Relaxed structures: Im-3m Fe(100) on Fm-3m InTe(100)

5 cells of Fe(100) on 2 of InTe(100), with [012] along [001]; the film is strained by −2.9% and −2.9% in the plane and +3.2% along its normal. The learned potential PET-MAD placed the film on the substrate, for up to three pairs of terminations. DFT then relaxed up to 6 Å on each side of the interface, with the rest of the substrate held and the rest of the film rigid, and the same atoms of each slab alone.

The strained slab of Im-3m Fe(100) alone (Fe45), relaxed in r2SCAN+rVV10:
45
Lattice="4.3823 4.3823 0 -4.3823 4.3823 0 0 0 25.6" pbc="T T F"
Fe 1.722 3.031 6.902
Fe -0.907 3.907 6.902
Fe -3.537 4.784 6.902
Fe 2.599 5.66 6.902
Fe -0.031 6.536 6.902
Fe -0.031 2.155 8.352
Fe -2.66 3.031 8.352
Fe 3.475 3.908 8.352
Fe 0.845 4.784 8.352
Fe -1.784 5.66 8.352
Fe 1.722 3.031 9.847
Fe -0.907 3.907 9.847
Fe -3.537 4.784 9.847
Fe 2.599 5.66 9.847
Fe -0.031 6.537 9.847
Fe -0.031 2.155 11.323
Fe -2.66 3.031 11.323
Fe 3.475 3.907 11.323
Fe 0.846 4.784 11.323
Fe -1.784 5.66 11.323
Fe 1.722 3.031 12.8
Fe -0.907 3.907 12.8
Fe -3.537 4.784 12.8
Fe 2.599 5.66 12.8
Fe -0.031 6.537 12.8
Fe -0.031 2.155 14.273
Fe -2.66 3.031 14.273
Fe 3.475 3.907 14.273
Fe 0.846 4.784 14.273
Fe -1.784 5.66 14.273
Fe 1.722 3.031 15.747
Fe -0.907 3.907 15.747
Fe -3.537 4.784 15.747
Fe 2.599 5.66 15.747
Fe -0.031 6.537 15.747
Fe -0.031 2.155 17.22
Fe -2.66 3.031 17.22
Fe 3.475 3.907 17.22
Fe 0.846 4.784 17.22
Fe -1.784 5.66 17.22
Fe 1.722 3.031 18.693
Fe -0.907 3.907 18.693
Fe -3.537 4.784 18.693
Fe 2.599 5.66 18.693
Fe -0.031 6.537 18.693
